Relaxed point defects in AgCuGa2O4 (P-6m2)

Each is one defect in a periodic cell, named by the atoms that it adds and removes. Nearby atoms may have rearranged, and its site needn't be the most stable one. Unless it was free, the lattice is the bulk crystal's, which may come from another functional.

One interstitial O atom (Ag12Cu12Ga24O49, atomic moments summing to 2 μB), relaxed in r2SCAN:
97
Lattice="8.9266 5.1538 0 0 10.3076 0 0 0 11.9235" pbc="T T T"
O 1.531 2.588 2.05
O 7.457 12.851 2.049
O 0.019 5.15 2.074
O 2.988 5.153 2.074
O 5.977 5.155 2.085
O 1.504 7.722 2.074
O 4.455 7.742 2.053
O 7.456 7.716 2.088
O 0.008 10.308 2.088
O 2.996 10.306 2.074
O 5.963 10.306 2.074
O 4.48 12.877 2.073
Ga 0.024 3.435 3.049
Ga 4.476 6.01 3.046
Ga 1.512 11.166 3.049
Ga 5.968 13.732 3.045
Ga 2.995 3.434 3.081
Ga 1.503 6.009 3.087
Ga 0.018 8.579 3.05
Ga 2.989 8.587 3.082
Ga 5.965 8.589 3.05
Ga 4.48 11.163 3.087
Ga 7.454 11.159 3.081
Ga 7.459 6.008 3.211
O 0.099 1.761 4.055
O 1.509 4.293 4.091
O 4.482 4.289 4.087
O 0.017 6.862 4.089
O 2.991 6.866 4.088
O 5.89 6.909 4.055
O 1.507 9.444 4.088
O 4.479 9.447 4.089
O 7.458 9.446 4.088
O 2.998 12.024 4.09
O 5.968 12.018 4.09
O 7.452 14.507 4.056
Cu 2.953 1.729 5.939
Cu 0.156 1.802 5.934
Cu 1.488 4.244 5.94
Cu 4.457 4.266 5.938
O 7.465 6.003 5.916
Cu 3.035 6.867 5.938
Cu 5.828 6.925 5.933
Cu 1.531 9.425 5.938
Cu 4.488 9.402 5.939
Cu 7.462 9.471 5.938
Cu 8.906 12.035 5.939
Cu 5.994 12.056 5.939
Cu 7.43 14.427 5.933
O 0.085 1.748 7.817
O 1.504 4.283 7.789
O 4.476 4.281 7.789
O 0.011 6.851 7.788
O 2.985 6.858 7.787
O 5.893 6.895 7.815
O 1.501 9.435 7.787
O 4.473 9.437 7.789
O 7.452 9.434 7.789
O 2.994 12.016 7.788
O 5.964 12.009 7.788
O 7.446 14.508 7.814
Ga 7.453 5.999 8.685
Ga 0.017 3.423 8.827
Ga 2.993 3.424 8.8
Ga 1.499 6 8.793
Ga 4.472 6.002 8.826
Ga 0.011 8.57 8.819
Ga 2.983 8.577 8.797
Ga 5.959 8.577 8.823
Ga 7.451 11.147 8.8
Ga 1.504 11.158 8.822
Ga 4.476 11.154 8.794
Ga 5.963 13.725 8.826
O 1.526 2.577 9.827
O 0.016 5.138 9.805
O 2.986 5.144 9.804
O 5.971 5.145 9.795
O 1.497 7.714 9.803
O 4.451 7.731 9.823
O 7.45 7.706 9.793
O 0.004 10.297 9.79
O 2.988 10.298 9.802
O 5.959 10.293 9.803
O 7.451 12.843 9.824
O 4.479 12.868 9.806
Ag 0 0 11.9
Ag 1.521 2.577 11.901
Ag 0.015 5.139 11.901
Ag 2.993 5.148 11.901
Ag 5.984 5.153 11.901
Ag 1.497 7.724 11.9
Ag 4.464 7.731 11.901
Ag 7.454 7.701 11.902
Ag 2.986 10.303 11.9
Ag 5.964 10.295 11.901
Ag 4.483 12.879 11.901
Ag 7.455 12.856 11.899

One interstitial O atom (Ag12Cu12Ga24O49, charge +2), relaxed in r2SCAN:
97
Lattice="8.9266 5.1538 0 0 10.3076 0 0 0 11.9235" pbc="T T T"
O 0.007 0.008 2.109
O 1.483 2.564 2.11
O 4.47 2.583 2.079
O 2.975 5.16 2.09
O 5.941 5.153 2.091
O 1.485 7.721 2.079
O 4.464 7.728 2.091
O 7.428 7.736 2.081
O 2.962 10.314 2.116
O 5.953 10.307 2.091
O 8.922 10.315 2.091
O 7.432 12.88 2.089
Ga 2.975 3.45 3.057
Ga 5.949 3.435 3.084
Ga 1.486 6.014 3.085
Ga 4.462 6.014 3.089
Ga 7.425 6.009 3.061
Ga 2.981 8.58 3.064
Ga 5.951 8.589 3.083
Ga 8.922 8.601 3.062
Ga 4.474 11.165 3.063
Ga 7.436 11.166 3.089
Ga 8.913 13.735 3.057
Ga 1.487 0.859 3.155
O 3.039 1.761 4.103
O 1.486 4.298 4.11
O 4.461 4.294 4.115
O 7.434 4.293 4.11
O 2.975 6.872 4.114
O 5.953 6.87 4.113
O 8.87 6.902 4.107
O 1.479 9.373 4.105
O 4.467 9.445 4.115
O 7.44 9.446 4.113
O 5.95 12.025 4.114
O 8.925 12.028 4.116
Cu 3.097 1.81 5.949
Cu 8.829 6.923 5.95
Cu 1.461 9.304 5.949
O 1.523 11.153 5.947
Cu 4.446 4.254 5.952
Cu 7.388 4.266 5.95
Cu 1.485 4.354 5.95
Cu 0.025 6.912 5.952
Cu 2.937 6.886 5.952
Cu 6.001 6.877 5.952
Cu 4.531 9.407 5.951
Cu 7.453 9.403 5.951
Cu 5.919 12.051 5.952
O 3.036 1.76 7.795
O 1.487 4.299 7.79
O 4.46 4.294 7.787
O 7.434 4.293 7.791
O 2.975 6.873 7.79
O 5.954 6.87 7.789
O 8.871 6.902 7.792
O 1.479 9.377 7.793
O 4.468 9.445 7.786
O 7.44 9.446 7.789
O 5.949 12.025 7.789
O 8.925 12.029 7.788
Ga 1.489 11.166 8.743
Ga 2.977 3.447 8.842
Ga 5.951 3.436 8.817
Ga 1.487 6.012 8.817
Ga 4.463 6.013 8.812
Ga 7.428 6.008 8.838
Ga 2.982 8.581 8.834
Ga 5.953 8.589 8.817
Ga 8.924 8.601 8.837
Ga 4.474 11.164 8.836
Ga 7.438 11.165 8.812
Ga 8.917 13.736 8.842
O 0.011 0.007 9.79
O 1.487 2.563 9.788
O 4.473 2.581 9.821
O 2.978 5.158 9.81
O 5.945 5.153 9.81
O 1.488 7.72 9.819
O 4.466 7.727 9.808
O 7.433 7.733 9.819
O 2.964 10.313 9.781
O 5.955 10.306 9.809
O 8.924 10.313 9.81
O 7.436 12.879 9.81
Ag 0.01 0.008 11.91
Ag 1.485 2.563 11.909
Ag 4.469 2.58 11.912
Ag 2.974 5.154 11.911
Ag 5.949 5.153 11.912
Ag 1.487 7.723 11.912
Ag 4.463 7.732 11.911
Ag 7.431 7.735 11.911
Ag 2.962 10.315 11.909
Ag 5.949 10.307 11.911
Ag 8.926 10.309 11.912
Ag 7.437 12.883 11.911

One interstitial O atom (Ag12Cu12Ga24O49, charge +1, atomic moments summing to 1 μB), relaxed in r2SCAN:
97
Lattice="8.9266 5.1538 0 0 10.3076 0 0 0 11.9235" pbc="T T T"
O 0.005 0.004 2.097
O 1.486 2.565 2.102
O 4.478 2.587 2.071
O 2.977 5.159 2.087
O 5.942 5.153 2.087
O 1.486 7.71 2.072
O 4.461 7.728 2.089
O 7.422 7.739 2.075
O 2.962 10.316 2.108
O 5.953 10.309 2.089
O 8.922 10.311 2.088
O 7.433 12.878 2.086
Ga 2.977 3.448 3.056
Ga 5.951 3.437 3.088
Ga 1.485 6.01 3.089
Ga 4.462 6.014 3.093
Ga 7.428 6.009 3.059
Ga 2.976 8.583 3.066
Ga 5.948 8.59 3.089
Ga 8.922 8.595 3.065
Ga 4.472 11.167 3.064
Ga 7.438 11.165 3.093
Ga 8.916 13.734 3.055
Ga 1.488 11.165 3.176
O 3.049 1.772 4.086
O 1.487 4.295 4.107
O 4.463 4.296 4.111
O 7.435 4.292 4.106
O 2.974 6.87 4.109
O 5.951 6.87 4.108
O 8.866 6.897 4.082
O 1.472 9.368 4.082
O 4.463 9.448 4.107
O 7.438 9.446 4.108
O 5.953 12.026 4.109
O 8.924 12.024 4.109
Cu 3.118 1.835 5.945
Cu 8.83 6.901 5.944
Cu 1.448 9.308 5.944
O 1.565 11.165 5.943
Cu 1.487 4.34 5.952
Cu 4.445 4.258 5.953
Cu 0.022 6.91 5.952
Cu 2.943 6.885 5.952
Cu 5.99 6.878 5.952
Cu 4.506 9.422 5.951
Cu 7.442 9.409 5.952
Cu 5.926 12.049 5.952
Cu 7.401 14.578 5.951
O 3.048 1.771 7.807
O 1.487 4.295 7.796
O 4.462 4.297 7.793
O 7.436 4.293 7.797
O 2.973 6.869 7.794
O 5.951 6.871 7.795
O 8.867 6.897 7.809
O 1.473 9.369 7.81
O 4.462 9.449 7.795
O 7.437 9.445 7.795
O 5.953 12.028 7.794
O 8.924 12.025 7.794
Ga 1.488 11.165 8.72
Ga 2.979 3.444 8.844
Ga 5.952 3.437 8.815
Ga 1.485 6.01 8.813
Ga 4.462 6.015 8.81
Ga 7.431 6.012 8.839
Ga 2.974 8.582 8.833
Ga 5.947 8.59 8.813
Ga 8.922 8.592 8.835
Ga 4.471 11.169 8.835
Ga 7.438 11.164 8.809
Ga 8.921 13.736 8.844
O 0.008 0.005 9.801
O 1.487 2.563 9.795
O 4.48 2.587 9.831
O 2.977 5.156 9.813
O 5.945 5.155 9.813
O 1.487 7.71 9.831
O 4.46 7.729 9.812
O 7.423 7.739 9.828
O 2.961 10.316 9.787
O 5.952 10.309 9.812
O 8.923 10.308 9.812
O 7.437 12.88 9.814
Ag 0.009 0.006 11.91
Ag 1.486 2.562 11.91
Ag 2.975 5.152 11.912
Ag 5.949 5.154 11.912
Ag 1.488 7.718 11.913
Ag 4.46 7.732 11.912
Ag 7.428 7.736 11.913
Ag 2.959 10.317 11.909
Ag 5.948 10.309 11.912
Ag 8.925 10.306 11.912
Ag 4.474 12.889 11.913
Ag 7.439 12.883 11.912
